Relaxed point defects in AgCON (P21/m)

Each is one defect in a periodic cell, named by the atoms that it adds and removes. Nearby atoms may have rearranged, and its site needn't be the most stable one. Unless it was free, the lattice is the bulk crystal's, which may come from another functional.

O in place of one N atom (Ag16C16N15O17, charge +1), loosely relaxed in r2SCAN+rVV10:
64
Lattice="-6.3737 6.1127 5.3942 6.3737 6.1127 -5.3942 -6.7187 6.1127 -5.8113" pbc="T T T"
O -1.54 10.876 -9.17
C -2.339 13.77 -8.978
C -1.19 10.849 -8.025
O -2.054 13.775 -7.824
N -4.12 10.681 -7.055
N -0.862 10.825 -6.868
Ag -3.434 9.182 -5.771
Ag -6.625 12.183 -5.836
Ag -6.717 15.239 -5.782
Ag -3.484 12.218 -5.735
Ag -3.549 15.292 -5.686
Ag 2.311 8.959 -5.585
Ag -0.508 9.161 -5.575
N -6.033 13.722 -4.509
N -2.799 13.752 -4.457
N -2.734 7.684 -4.439
N 0.682 7.727 -4.421
N 4.135 7.663 -4.356
O -5.839 7.756 -4.448
O -4.766 4.834 -3.672
O -8.04 10.656 -3.66
O -1.454 4.712 -3.606
O -4.799 10.539 -3.563
O -1.542 10.644 -3.567
O 1.784 4.658 -3.497
C -8.851 13.708 -3.44
C -5.626 13.704 -3.379
C -5.438 7.708 -3.346
C -2.259 7.654 -3.331
C 1.035 7.659 -3.264
C -2.426 13.701 -3.316
C -4.333 4.73 -2.559
C -1.04 4.664 -2.484
C -7.611 10.635 -2.543
C -4.357 10.607 -2.454
C -1.103 10.61 -2.451
C 2.198 4.607 -2.374
O -8.366 13.715 -2.345
O -5.195 13.679 -2.263
O -1.785 7.623 -2.238
O -5.062 7.67 -2.244
O -2.023 13.647 -2.19
O 1.434 7.596 -2.145
N -10.526 10.729 -1.598
N -3.908 4.627 -1.439
N -0.609 4.6 -1.363
N -7.215 10.619 -1.408
N -0.686 10.595 -1.325
N -3.951 10.651 -1.322
Ag -9.639 12.208 -0.376
Ag -6.425 12.224 -0.253
Ag -0.227 12.386 -0.184
Ag -1.266 3.057 -0.118
Ag -6.504 6.127 -0.069
Ag -3.18 12.201 -0.105
Ag -3.197 6.047 -0.047
Ag -6.547 9.148 -0.026
Ag -3.238 9.12 -0.026
N -5.851 7.63 1.263
N -2.606 7.585 1.268
O -4.596 4.518 1.95
C -5.534 7.619 2.421
C -4.186 4.567 3.074
O -5.192 7.606 3.572

O in place of one Ag atom (Ag15C16N16O17, charge +1), loosely relaxed in r2SCAN+rVV10:
64
Lattice="-6.3737 6.1127 5.3942 6.3737 6.1127 -5.3942 -6.7187 6.1127 -5.8113" pbc="T T T"
O -1.688 10.405 -9.124
C -2.418 13.826 -8.858
C -1.251 10.515 -8.022
O -1.964 13.776 -7.759
N -4.136 10.626 -7.028
N -0.852 10.617 -6.888
Ag -3.418 12.181 -5.805
Ag -6.741 15.39 -5.756
Ag -3.451 9.109 -5.723
Ag -0.016 9.12 -5.651
Ag -3.489 15.314 -5.734
Ag -0.194 6.115 -5.555
Ag -3.687 6.196 -5.588
Ag 3.122 6.222 -5.353
N -6.035 13.691 -4.611
N -2.732 13.734 -4.566
N -5.737 7.746 -4.543
N -2.577 7.647 -4.443
N 0.709 7.597 -4.366
N 3.829 7.784 -4.155
O -4.829 4.531 -3.669
O -8.171 10.752 -3.666
O -1.5 4.554 -3.562
O 1.813 4.624 -3.486
O -4.767 10.849 -3.495
C -8.92 13.696 -3.525
C -5.629 13.712 -3.476
C -5.452 7.708 -3.382
O -1.37 10.482 -3.436
C -2.368 13.723 -3.417
C -2.214 7.661 -3.295
C 1.013 7.645 -3.198
C -4.378 4.551 -2.565
C -7.71 10.74 -2.567
C -1.084 4.504 -2.444
C 2.211 4.564 -2.359
C -4.345 10.832 -2.387
O -8.509 13.7 -2.405
O -5.194 13.75 -2.363
C -1.149 10.818 -2.335
O -1.968 13.699 -2.295
O -5.11 7.611 -2.226
O -1.798 7.673 -2.172
O 1.356 7.696 -2.058
N -10.686 10.75 -1.504
N -3.95 4.571 -1.44
N -7.267 10.717 -1.446
N -0.691 4.452 -1.306
N -3.901 10.786 -1.259
N -0.858 10.939 -1.116
Ag -6.485 6.096 -0.33
O -1.105 11.975 -0.319
Ag -3.276 6.104 -0.166
Ag -6.581 9.13 -0.237
Ag 0.062 2.9 -0.08
Ag -3.149 3.162 -0.097
Ag -3.381 9.099 -0.095
Ag -0.007 6 -0.021
N -5.833 7.594 1.008
N -2.583 7.589 1.144
O -4.723 4.616 2.031
C -5.474 7.603 2.16
C -4.324 4.628 3.158
O -5.084 7.619 3.285

O in place of one Ag atom (Ag15C16N16O17, charge -1), loosely relaxed in r2SCAN+rVV10:
64
Lattice="-6.3737 6.1127 5.3942 6.3737 6.1127 -5.3942 -6.7187 6.1127 -5.8113" pbc="T T T"
O -1.724 10.548 -9.112
C -2.507 13.709 -8.802
C -1.302 10.607 -7.996
O -2.229 13.745 -7.635
N -4.195 10.689 -6.997
N -0.912 10.65 -6.861
Ag -3.681 6.185 -5.754
Ag -3.605 9.167 -5.654
Ag -3.552 12.25 -5.699
Ag -0.184 9.08 -5.639
Ag -0.312 12.188 -5.549
Ag 3.12 9.019 -5.444
O -5.969 7.25 -5.245
N -6.076 13.79 -4.617
N -2.847 13.827 -4.465
N 0.549 7.536 -4.393
N -2.951 7.636 -4.368
N 3.921 7.542 -4.155
N -6.096 7.377 -3.906
O -8.076 10.651 -3.874
O -1.561 10.606 -3.665
O -4.827 4.466 -3.573
O -1.604 4.65 -3.588
O -4.78 10.866 -3.617
C -8.953 13.774 -3.607
C -5.683 13.793 -3.48
O 1.715 4.568 -3.441
C -2.386 7.619 -3.308
C 0.959 7.566 -3.266
C -2.425 13.827 -3.341
C -5.389 7.476 -2.935
C -7.68 10.652 -2.743
C -4.382 4.447 -2.464
C -1.156 4.629 -2.48
C -1.18 10.636 -2.527
C -4.404 10.852 -2.469
O -8.515 13.734 -2.496
O -5.266 13.803 -2.362
C 2.131 4.572 -2.323
O -1.835 7.595 -2.247
O -1.973 13.831 -2.234
O 1.386 7.601 -2.149
O -4.984 7.572 -1.8
N -10.577 10.74 -1.715
N -7.322 10.658 -1.598
N -0.732 4.598 -1.355
N -0.803 10.696 -1.39
N -3.961 4.437 -1.338
N -4.075 10.889 -1.316
Ag -0.088 2.865 -0.352
Ag -9.89 9.262 -0.361
Ag -6.412 12.125 -0.349
Ag -6.628 9.182 -0.248
Ag -3.256 6.063 -0.141
Ag -0.045 6.114 -0.054
Ag 0.02 9.237 -0.09
Ag -3.318 9.368 -0.076
Ag -1.688 12.145 -0.089
N -5.991 7.656 1.072
N -2.652 7.703 1.075
O -4.739 4.575 1.868
C -5.476 7.64 2.157
C -4.295 4.601 2.982
O -4.955 7.629 3.231

O in place of one Ag atom (Ag15C16N16O17, charge -2, atomic moments summing to 0.7 μB), loosely relaxed in r2SCAN+rVV10:
64
Lattice="-6.3737 6.1127 5.3942 6.3737 6.1127 -5.3942 -6.7187 6.1127 -5.8113" pbc="T T T"
O -1.791 10.481 -9.064
C -2.509 13.752 -8.788
C -1.258 10.55 -7.997
O -2.209 13.812 -7.627
N -0.751 10.6 -6.91
N -4.095 10.467 -6.671
Ag -3.812 6.332 -5.845
Ag -6.706 12.174 -5.8
Ag -3.328 12.163 -5.672
Ag -0.17 9.076 -5.543
Ag 3.09 9.027 -5.441
O -6.176 6.912 -5.266
Ag -4.396 9.095 -4.9
N -2.566 7.589 -4.604
N -6.074 13.834 -4.633
N -2.763 13.882 -4.559
N 0.625 7.534 -4.296
N 3.874 7.558 -4.127
O -8.18 10.78 -3.871
N -6.145 6.905 -3.841
O -1.625 10.637 -3.78
O -4.638 4.325 -3.653
C -8.978 13.781 -3.676
O -1.417 4.579 -3.517
C -5.679 13.862 -3.497
C -2.26 7.506 -3.443
O -4.745 11.172 -3.43
C -2.356 13.848 -3.43
C -5.406 7.814 -3.315
C 1.014 7.511 -3.163
O 1.825 4.378 -3.124
C -7.783 10.789 -2.74
C -1.258 10.598 -2.637
O -8.569 13.701 -2.559
C -4.265 4.402 -2.525
C -1.042 4.549 -2.383
O -5.263 13.891 -2.379
O -1.905 7.458 -2.297
C -4.417 11.118 -2.269
O -1.928 13.814 -2.313
O -5.102 8.025 -2.11
C 2.232 4.373 -1.999
O 1.424 7.502 -2.036
N -10.696 10.766 -1.742
N -7.422 10.791 -1.597
N -0.901 10.589 -1.493
N -3.906 4.469 -1.376
N -0.701 4.501 -1.229
N -4.132 11.115 -1.106
Ag -6.39 6.173 -0.487
Ag -6.568 9.232 -0.416
Ag -9.873 9.317 -0.433
Ag -0.206 2.658 -0.286
Ag -3.306 6.195 -0.288
Ag -6.552 12.203 -0.251
Ag -0.023 9.237 -0.138
Ag -3.389 9.478 -0.01
Ag -1.644 12.079 -0.038
N -5.903 7.699 0.915
N -2.641 7.753 0.994
O -4.782 4.566 1.812
C -5.475 7.624 2.034
C -4.371 4.606 2.94
O -5.036 7.555 3.141

O in place of one C atom (Ag16C15N16O17, charge -2), loosely relaxed in r2SCAN+rVV10:
64
Lattice="-6.3737 6.1127 5.3942 6.3737 6.1127 -5.3942 -6.7187 6.1127 -5.8113" pbc="T T T"
Ag -0.316 12.164 -11.007
O -1.686 10.56 -9.19
C -2.569 13.947 -8.539
C -1.301 10.467 -8.056
O -2.104 13.689 -7.461
N -4.183 10.553 -7.004
N -0.955 10.39 -6.913
Ag -3.31 9.076 -5.773
Ag -6.682 15.117 -5.794
Ag -6.779 12.018 -5.709
Ag -3.555 12.102 -5.711
Ag -0.358 12.108 -5.749
Ag -3.707 6.182 -5.554
Ag 3.688 6.593 -5.49
Ag -0.026 9.068 -5.542
Ag -0.108 5.989 -5.431
N -5.503 7.665 -4.832
N -2.428 7.625 -4.482
N -2.98 13.763 -4.542
N -6.122 13.595 -4.45
N 0.669 7.563 -4.209
N 3.65 8.072 -3.786
O -4.81 4.401 -3.667
O -5.527 8.202 -3.715
O -7.946 10.788 -3.686
C -9.015 13.644 -3.661
O -1.541 4.628 -3.528
O 1.705 4.533 -3.438
O -1.494 10.642 -3.435
O -4.623 11.004 -3.415
C -2.516 13.857 -3.44
C -2.151 7.65 -3.315
C -5.707 13.695 -3.329
C 0.996 7.529 -3.057
C -7.549 10.748 -2.556
C -4.395 4.451 -2.538
O -8.657 13.579 -2.519
C -1.14 4.557 -2.404
C 2.128 4.481 -2.32
C -1.018 10.608 -2.339
C -4.191 11.061 -2.303
O -2.066 13.95 -2.339
O -1.801 7.652 -2.17
O -5.268 13.787 -2.221
O -5.395 7.042 -2.069
O 1.345 7.486 -1.911
N -10.468 10.814 -1.685
N -3.984 4.523 -1.416
N -7.188 10.67 -1.411
N -0.749 4.466 -1.271
N -0.562 10.584 -1.227
N -3.785 11.143 -1.171
Ag -6.04 8.849 -0.982
Ag -3.851 6.817 -0.612
Ag -9.867 9.274 -0.399
Ag -0.374 2.543 -0.256
Ag -3.253 9.432 0
Ag -3.264 3.328 0.121
N -2.595 7.6 0.989
N -6.188 7.512 1.085
O -4.622 4.798 1.898
C -5.618 7.608 2.132
C -4.182 4.748 3.011
O -5.049 7.733 3.19

O in place of one C atom (Ag16C15N16O17, charge -1, atomic moments summing to 0.7 μB), loosely relaxed in r2SCAN+rVV10:
64
Lattice="-6.3737 6.1127 5.3942 6.3737 6.1127 -5.3942 -6.7187 6.1127 -5.8113" pbc="T T T"
O -1.681 10.724 -9.173
O 1.502 10.496 -9.052
C -2.469 13.84 -8.811
C -1.338 10.569 -8.033
O -2.182 13.809 -7.654
N -4.215 10.716 -7.038
N -1.045 10.427 -6.881
Ag -3.429 9.194 -5.778
Ag -6.649 15.265 -5.801
Ag -3.43 6.168 -5.681
Ag -3.521 12.241 -5.731
Ag -0.044 9.046 -5.635
Ag -0.411 12.067 -5.604
Ag -6.564 6.092 -5.476
Ag 3.228 6.276 -5.478
N -5.732 7.816 -4.577
N -2.615 7.718 -4.483
N -6.061 13.677 -4.538
N -2.81 13.737 -4.405
N 0.644 7.547 -4.303
N 3.985 7.762 -4.172
O -8.005 10.691 -3.701
C -8.978 13.623 -3.677
O -1.611 4.597 -3.584
O -4.684 10.927 -3.621
O 1.718 4.549 -3.49
O -5.558 8.251 -3.436
O -1.438 10.726 -3.374
C -5.674 13.697 -3.401
C -2.234 7.732 -3.344
C -2.389 13.755 -3.281
C 1.017 7.61 -3.163
C -7.578 10.673 -2.582
C -4.453 4.418 -2.531
C -1.191 4.591 -2.466
C -4.275 10.893 -2.501
O -8.611 13.58 -2.538
C 2.123 4.574 -2.364
C -1.012 10.771 -2.259
O -5.256 13.713 -2.282
O -1.805 7.74 -2.227
O -1.961 13.773 -2.164
O 1.423 7.666 -2.039
O -5.553 7.01 -1.943
N -10.483 10.748 -1.566
N -4.044 4.469 -1.405
N -7.182 10.62 -1.448
N -3.89 10.874 -1.362
N -0.786 4.581 -1.335
N -0.623 10.808 -1.12
Ag -6.174 8.819 -0.695
Ag -3.882 6.674 -0.585
Ag -9.783 9.226 -0.269
Ag 0.043 3.043 -0.11
Ag -3.215 9.308 -0.095
Ag -6.494 12.073 -0.094
Ag -3.164 3.184 -0.005
Ag -0.171 6.086 0.016
N -2.572 7.545 0.974
N -6.029 7.443 1.202
O -4.559 4.57 1.987
C -5.552 7.575 2.289
C -4.148 4.608 3.107
O -5.065 7.72 3.386

O in place of one C atom (Ag16C15N16O17, charge +1, atomic moments summing to 0.9 μB), loosely relaxed in r2SCAN+rVV10:
64
Lattice="-6.3737 6.1127 5.3942 6.3737 6.1127 -5.3942 -6.7187 6.1127 -5.8113" pbc="T T T"
O 1.597 10.388 -9.058
O -1.7 10.752 -9.127
C -2.474 13.781 -8.967
C -1.308 10.719 -7.998
O -2.117 13.803 -7.831
N -4.202 10.724 -7.002
N -0.956 10.695 -6.848
Ag -3.429 9.215 -5.753
Ag -6.662 9.286 -5.824
Ag -3.418 6.125 -5.672
Ag -3.437 12.242 -5.736
Ag -6.704 15.247 -5.739
Ag -6.464 6.054 -5.598
Ag -0.204 9.207 -5.574
Ag 3.098 9.162 -5.535
N -6.001 7.793 -4.571
N -5.988 13.683 -4.516
N -2.798 7.703 -4.441
N 0.548 7.677 -4.353
N -2.659 13.717 -4.445
N 3.936 7.648 -4.322
O -8.054 10.647 -3.726
O -4.714 10.766 -3.656
O -1.572 4.619 -3.55
O 1.725 4.619 -3.453
C -8.9 13.712 -3.531
O -5.72 8.034 -3.369
O -1.41 10.777 -3.375
C -5.583 13.677 -3.384
C -2.381 7.687 -3.311
C -2.29 13.735 -3.301
C 0.953 7.672 -3.219
C -7.62 10.677 -2.614
C -4.403 4.434 -2.543
O -5.441 6.985 -2.543
C -4.325 10.709 -2.53
C -1.147 4.619 -2.437
O -8.484 13.722 -2.411
C 2.137 4.612 -2.333
C -1.004 10.767 -2.256
O -5.152 13.674 -2.27
O -1.94 7.672 -2.203
O -1.889 13.76 -2.175
O 1.386 7.664 -2.107
N -10.483 10.717 -1.535
N -7.211 10.702 -1.482
N -4.051 4.565 -1.398
N -3.966 10.66 -1.382
N -0.748 4.624 -1.3
N -0.629 10.753 -1.108
Ag -6.52 6.176 -0.298
Ag -9.741 9.151 -0.314
Ag -3.361 6.115 -0.153
Ag -6.502 9.18 -0.209
Ag -6.5 12.249 -0.235
Ag -3.283 9.139 -0.106
Ag -3.232 12.21 -0.136
Ag -0.035 6.142 -0.033
N -5.797 7.648 1.059
N -2.567 7.591 1.14
O -4.588 4.583 2.025
C -5.461 7.645 2.213
C -4.163 4.599 3.139
O -5.089 7.646 3.35

N in place of one O atom (Ag16C16N17O15, charge -1), loosely relaxed in r2SCAN+rVV10:
64
Lattice="-6.3737 6.1127 5.3942 6.3737 6.1127 -5.3942 -6.7187 6.1127 -5.8113" pbc="T T T"
O -1.789 10.605 -9.136
C -2.534 13.753 -8.863
C -1.329 10.61 -8.03
O -2.12 13.752 -7.743
N -4.146 10.705 -6.997
N -0.899 10.631 -6.91
Ag -6.739 12.201 -5.793
Ag -6.669 6.121 -5.712
Ag -6.669 9.163 -5.713
Ag -3.373 12.199 -5.729
Ag -3.629 6.152 -5.648
Ag -3.629 9.13 -5.649
Ag -0.223 6.101 -5.544
Ag 3.138 6.121 -5.491
Ag -0.227 9.178 -5.548
N -5.897 7.641 -4.499
N -6.034 13.755 -4.539
N -2.723 13.754 -4.452
N -2.702 7.642 -4.413
N 0.508 7.642 -4.292
N 3.769 7.642 -4.178
O -4.809 4.479 -3.656
O -8.163 10.788 -3.739
O -4.807 10.805 -3.655
O -1.513 4.559 -3.49
O -1.512 10.725 -3.489
C -8.915 13.752 -3.548
O 1.732 4.612 -3.43
C -5.618 13.755 -3.412
C -5.582 7.641 -3.287
C -2.325 7.643 -3.274
C -2.309 13.754 -3.325
C 0.918 7.643 -3.162
C -7.703 10.784 -2.633
C -4.371 4.502 -2.544
C -4.369 10.78 -2.544
C -1.085 4.535 -2.374
C -1.085 10.749 -2.373
O -8.499 13.752 -2.428
C 2.164 4.601 -2.315
O -5.178 13.755 -2.3
O -1.875 7.644 -2.162
O -1.887 13.754 -2.206
N -5.22 7.64 -2.129
O 1.353 7.644 -2.048
N -10.52 10.689 -1.602
N -7.272 10.764 -1.513
N -3.952 4.521 -1.419
N -3.951 10.762 -1.418
N -0.686 4.515 -1.24
N -0.686 10.769 -1.238
Ag -6.355 6.175 -0.467
Ag -6.351 9.105 -0.468
Ag -9.75 9.195 -0.331
Ag -3.332 6.144 -0.192
Ag -3.327 9.141 -0.189
Ag -3.232 3.051 -0.096
Ag -0.02 9.196 0.018
N -5.841 7.641 1.07
N -2.577 7.64 1.123
O -4.641 4.556 1.965
C -5.43 7.641 2.195
C -4.21 4.567 3.08
O -4.999 7.642 3.316

N in place of one Ag atom (Ag15C16N17O16, charge +2), loosely relaxed in r2SCAN+rVV10:
64
Lattice="-6.3737 6.1127 5.3942 6.3737 6.1127 -5.3942 -6.7187 6.1127 -5.8113" pbc="T T T"
O -1.75 10.65 -9.166
C -2.595 13.713 -8.941
C -1.337 10.681 -8.044
O -2.081 13.66 -7.863
N -4.164 10.755 -7.026
N -0.931 10.707 -6.913
N -5.868 6.477 -5.943
Ag -3.466 9.138 -5.901
Ag -3.361 15.018 -5.673
Ag -0.268 6.128 -5.617
Ag -0.249 9.191 -5.648
Ag -3.49 12.13 -5.586
Ag -0.261 12.216 -5.626
Ag 2.887 6.119 -5.46
Ag 2.913 9.147 -5.536
Ag -6.502 15.684 -5.42
N -6.324 7.058 -4.783
N -2.978 7.539 -4.61
N -5.966 13.779 -4.548
N 0.364 7.676 -4.338
N -2.714 13.579 -4.277
N 3.654 7.656 -4.237
O -7.981 10.464 -3.803
O -4.84 4.751 -3.686
C -5.719 7.257 -3.712
O -4.793 10.568 -3.65
C -8.862 13.696 -3.584
O -1.51 4.536 -3.504
C -2.565 7.549 -3.473
O 1.648 4.756 -3.431
C -5.622 13.709 -3.392
C 0.696 7.733 -3.18
C -2.285 13.676 -3.158
C -7.62 10.602 -2.673
O -0.957 11.069 -2.664
C -4.423 4.658 -2.564
O -5.369 7.556 -2.64
C -4.363 10.607 -2.536
C -1.112 4.557 -2.377
O -2.171 7.567 -2.352
O -8.494 13.632 -2.449
C 2.108 4.7 -2.33
O -5.252 13.657 -2.257
O -1.837 13.764 -2.052
O 1.057 7.799 -2.046
C -0.473 11.421 -1.666
N -10.438 10.361 -1.622
N -7.304 10.73 -1.517
N -4.039 4.592 -1.431
N -3.95 10.651 -1.405
N -0.743 4.571 -1.228
N -0.08 11.643 -0.501
Ag -9.816 12.031 -0.499
Ag -3.163 6.069 -0.184
Ag -6.61 9.182 -0.249
Ag 0.049 6.145 -0.05
Ag -3.235 9.157 -0.13
Ag -0.412 2.839 0.039
N -5.81 7.637 0.911
N -2.48 7.636 1.073
O -4.55 4.494 1.952
C -5.395 7.809 2.032
C -4.113 4.358 3.052
O -4.959 7.983 3.124

N in place of one Ag atom (Ag15C16N17O16, charge -2), loosely relaxed in r2SCAN+rVV10:
64
Lattice="-6.3737 6.1127 5.3942 6.3737 6.1127 -5.3942 -6.7187 6.1127 -5.8113" pbc="T T T"
O -1.759 10.547 -9.1
O 1.526 10.492 -9.023
C -2.606 13.829 -8.553
C -1.297 10.57 -7.998
O -2.202 13.639 -7.425
N -4.165 10.566 -6.946
N -0.856 10.581 -6.883
Ag -3.768 8.837 -5.761
Ag -0.246 6.137 -5.566
Ag -0.17 9.092 -5.555
Ag -3.571 12.113 -5.613
Ag -0.325 12.181 -5.599
Ag 4.702 6.179 -5.474
Ag 3.191 9.074 -5.479
N -6.455 7.065 -5.221
N -2.986 7.414 -4.478
N -6.097 13.825 -4.524
N -2.935 13.83 -4.489
N 0.487 7.594 -4.231
N -6.243 7.234 -3.902
O -7.81 10.791 -3.876
N 3.687 7.869 -3.84
O -1.661 10.647 -3.79
O -1.505 4.617 -3.564
C -8.942 13.752 -3.642
O 1.776 4.561 -3.4
C -2.513 7.469 -3.38
C -5.693 13.85 -3.394
C -2.461 13.88 -3.386
O -4.618 11.132 -3.209
C 0.892 7.52 -3.107
C -5.592 7.431 -2.932
C -1.075 10.489 -2.741
C -7.498 10.788 -2.722
C -4.349 4.425 -2.543
C -1.07 4.61 -2.45
O -8.56 13.686 -2.513
C 2.173 4.513 -2.275
O -2.013 7.464 -2.281
O -5.275 13.88 -2.275
O -1.975 13.931 -2.297
C -4.055 11.184 -2.152
O 1.31 7.441 -1.988
N -10.335 10.63 -1.994
O -5.138 7.61 -1.805
N -0.489 10.385 -1.713
N -7.211 10.783 -1.557
N -3.867 4.463 -1.444
N -0.652 4.593 -1.324
N -3.514 11.263 -1.077
Ag -11.387 11.948 -0.716
Ag -9.83 9.281 -0.45
Ag -0.132 2.806 -0.313
Ag -3.219 6.17 -0.313
Ag -6.613 9.22 -0.282
Ag 0.102 9.236 -0.094
Ag -3.05 9.473 -0.053
Ag -0.008 6.136 -0.009
N -6.062 7.667 1.036
N -2.585 7.71 1.022
O -4.556 4.678 1.616
C -5.455 7.69 2.069
C -4.102 4.58 2.723
O -4.849 7.713 3.097

N in place of one Ag atom (Ag15C16N17O16, charge +1, atomic moments summing to 0.8 μB), loosely relaxed in r2SCAN+rVV10:
64
Lattice="-6.3737 6.1127 5.3942 6.3737 6.1127 -5.3942 -6.7187 6.1127 -5.8113" pbc="T T T"
O -1.782 10.656 -9.129
C -2.625 13.702 -8.934
C -1.35 10.684 -8.015
O -2.094 13.652 -7.863
N -4.176 10.753 -7.003
N -0.926 10.709 -6.89
N -5.885 6.338 -5.896
Ag -3.478 9.139 -5.863
Ag -3.324 15.104 -5.691
Ag -0.292 9.17 -5.618
Ag -3.5 12.189 -5.61
Ag -0.219 12.207 -5.616
Ag 2.864 6.097 -5.452
Ag 2.863 9.126 -5.521
Ag -6.511 15.624 -5.432
N -6.383 7.068 -4.827
N -2.947 7.572 -4.549
N -5.97 13.747 -4.515
N 0.36 7.67 -4.311
N -2.736 13.644 -4.29
N 3.603 7.638 -4.22
C -5.786 7.269 -3.755
O -7.945 10.501 -3.839
O -4.864 4.714 -3.69
O -4.753 10.572 -3.682
C -8.863 13.722 -3.563
O -1.542 4.566 -3.533
O 1.645 4.707 -3.414
C -2.537 7.592 -3.415
C -5.612 13.698 -3.366
C 0.698 7.732 -3.156
C -2.292 13.71 -3.177
O -5.425 7.573 -2.687
C -7.555 10.6 -2.712
O -0.983 11.051 -2.706
C -4.436 4.637 -2.571
C -4.317 10.601 -2.569
C -1.139 4.599 -2.406
O -8.479 13.689 -2.431
C 2.102 4.674 -2.31
O -2.136 7.601 -2.292
O -5.227 13.665 -2.233
O -1.83 13.764 -2.073
O 1.065 7.794 -2.023
N -10.364 10.405 -1.7
C -0.523 11.385 -1.689
N -7.196 10.702 -1.571
N -4.04 4.585 -1.441
N -3.891 10.635 -1.445
N -0.762 4.618 -1.262
N -0.168 11.589 -0.515
Ag -9.665 12.038 -0.47
Ag -3.183 6.06 -0.164
Ag -6.564 9.189 -0.24
Ag -6.613 12.229 -0.223
Ag -3.221 9.145 -0.135
Ag -0.493 2.835 -0.029
Ag 0.023 6.146 -0.03
N -5.84 7.64 0.964
N -2.497 7.63 1.099
O -4.516 4.528 1.89
C -5.402 7.784 2.077
C -4.063 4.4 2.992
O -4.949 7.926 3.169

N in place of one Ag atom (Ag15C16N17O16, charge -1, atomic moments summing to 0.8 μB), loosely relaxed in r2SCAN+rVV10:
64
Lattice="-6.3737 6.1127 5.3942 6.3737 6.1127 -5.3942 -6.7187 6.1127 -5.8113" pbc="T T T"
O -1.717 10.606 -9.114
C -2.486 13.71 -8.787
C -1.316 10.599 -7.989
O -2.184 13.726 -7.625
N -4.188 10.721 -7.045
N -0.946 10.586 -6.845
Ag -3.918 6.232 -5.77
Ag -3.531 9.195 -5.721
Ag -3.606 12.279 -5.715
Ag -0.183 9.016 -5.638
Ag -0.42 12.126 -5.487
Ag 5.056 6.224 -5.429
Ag 3.114 9.025 -5.439
N -5.991 7.34 -5.141
N -6.115 13.772 -4.633
N 0.625 7.51 -4.4
N -2.915 7.635 -4.444
N -2.898 13.836 -4.448
N 3.937 7.55 -4.139
N -5.955 7.548 -3.851
O -8.104 10.697 -3.847
O -4.759 10.836 -3.68
O -4.866 4.488 -3.571
O -1.626 4.646 -3.614
O -1.594 10.554 -3.599
C -8.962 13.781 -3.622
O 1.719 4.536 -3.487
C -5.723 13.775 -3.496
C -2.373 7.593 -3.373
C 0.983 7.556 -3.256
C -2.515 13.828 -3.309
C -5.4 7.435 -2.789
C -7.687 10.672 -2.722
C -4.402 4.464 -2.466
C -1.162 4.613 -2.514
C -1.168 10.645 -2.482
C -4.39 10.817 -2.53
O -8.542 13.737 -2.505
C 2.137 4.574 -2.37
O -5.303 13.783 -2.378
O -1.835 7.546 -2.305
O -2.102 13.829 -2.188
O 1.365 7.602 -2.122
N -10.586 10.721 -1.738
O -5.033 7.566 -1.644
N -7.302 10.653 -1.587
N -0.719 4.574 -1.396
N -0.731 10.759 -1.369
N -4.067 10.854 -1.375
N -3.964 4.445 -1.347
Ag -0.004 2.906 -0.352
Ag -9.887 9.284 -0.358
Ag -6.195 12.054 -0.37
Ag -3.224 6.063 -0.158
Ag -6.734 9.156 -0.204
Ag -0.089 6.098 -0.073
Ag 0.012 9.237 -0.094
Ag -3.277 9.375 -0.116
N -6.121 7.615 1.123
N -2.64 7.714 1.052
O -4.72 4.547 1.833
C -5.508 7.607 2.155
C -4.29 4.573 2.953
O -4.904 7.607 3.184

N in place of one C atom (Ag16C15N17O16, charge +1), loosely relaxed in r2SCAN+rVV10:
64
Lattice="-6.3737 6.1127 5.3942 6.3737 6.1127 -5.3942 -6.7187 6.1127 -5.8113" pbc="T T T"
O -1.617 10.86 -9.15
C -2.436 13.751 -8.982
C -1.235 10.803 -8.016
O -2.006 13.752 -7.868
N -4.146 10.7 -6.985
N -0.879 10.752 -6.87
Ag -3.315 9.211 -5.764
Ag -0.137 9.184 -5.651
Ag -3.492 12.242 -5.691
Ag -3.492 15.264 -5.696
Ag 3.068 9.166 -5.53
Ag -0.25 12.223 -5.474
N -5.991 7.642 -4.471
N -6.036 13.757 -4.528
N -2.801 7.638 -4.435
N 0.571 7.639 -4.388
N -2.783 13.752 -4.4
N 3.927 7.638 -4.323
O -8 10.536 -3.76
O -4.84 4.765 -3.619
O -4.847 10.517 -3.622
O -1.568 10.677 -3.552
O -1.567 4.607 -3.55
O 1.745 4.593 -3.424
N -5.602 7.639 -3.392
C -8.883 13.754 -3.45
C -5.626 13.757 -3.397
C -2.33 7.638 -3.326
C 0.982 7.64 -3.256
C -2.38 13.753 -3.268
C -7.616 10.594 -2.627
C -4.396 4.697 -2.509
C -4.401 10.584 -2.512
C -1.127 4.627 -2.439
C -1.129 10.658 -2.441
C 2.172 4.592 -2.308
O -5.172 7.639 -2.291
O -8.427 13.755 -2.343
O -5.191 13.757 -2.284
O -1.872 7.638 -2.224
O -1.947 13.754 -2.152
O 1.425 7.641 -2.147
N -10.525 10.692 -1.594
N -7.259 10.646 -1.48
N -3.983 4.645 -1.381
N -3.985 10.636 -1.386
N -0.711 4.643 -1.311
N -0.713 10.645 -1.313
Ag -9.694 12.189 -0.363
Ag -6.512 12.217 -0.26
Ag -6.63 9.168 -0.067
Ag -3.305 12.226 -0.135
Ag -0.037 12.211 -0.056
Ag -0.06 3.073 -0.036
Ag -3.253 6.107 -0.043
Ag 0.007 6.14 -0.034
Ag 0.003 9.139 -0.02
Ag -3.247 9.173 -0.043
N -5.887 7.643 1.181
N -2.604 7.641 1.243
O -4.632 4.576 1.966
C -5.521 7.644 2.323
C -4.206 4.577 3.082
O -5.129 7.645 3.459
